Relaxed surfaces of Ta4BC3 (Pm-3m)

Miller indices refer to the conventional cell with roughly a = 4.5 Å. A slab's termination, or an adsorbate's site, needn't be the most stable one. Unless it was free, the lattice is the bulk crystal's, which may come from another functional.

A (100) slab (3 B, 9 C and 12 Ta atoms), relaxed in r2SCAN with the first 8 atoms held:
24
Lattice="4.4901 0 0 0 4.4901 0 0 0 26.1252" pbc="T T F"
C 0 0 11.94
Ta 2.245 0 11.94
Ta 0 2.245 11.94
B 2.245 2.245 11.94
Ta 0 0 14.185
C 2.245 0 14.185
C 0 2.245 14.185
Ta 2.245 2.245 14.185
B 2.245 2.245 7.328
C 0 0 7.442
Ta 2.245 0 7.597
Ta 0 2.245 7.597
Ta 0 0 9.725
C 2.245 0 9.693
C 0 2.245 9.693
Ta 2.245 2.245 9.712
C 0 0 16.435
Ta 2.245 0 16.395
Ta 0 2.245 16.395
B 2.245 2.245 16.452
Ta 0 0 18.519
Ta 2.245 2.245 18.59
C 2.245 0 18.723
C 0 2.245 18.723
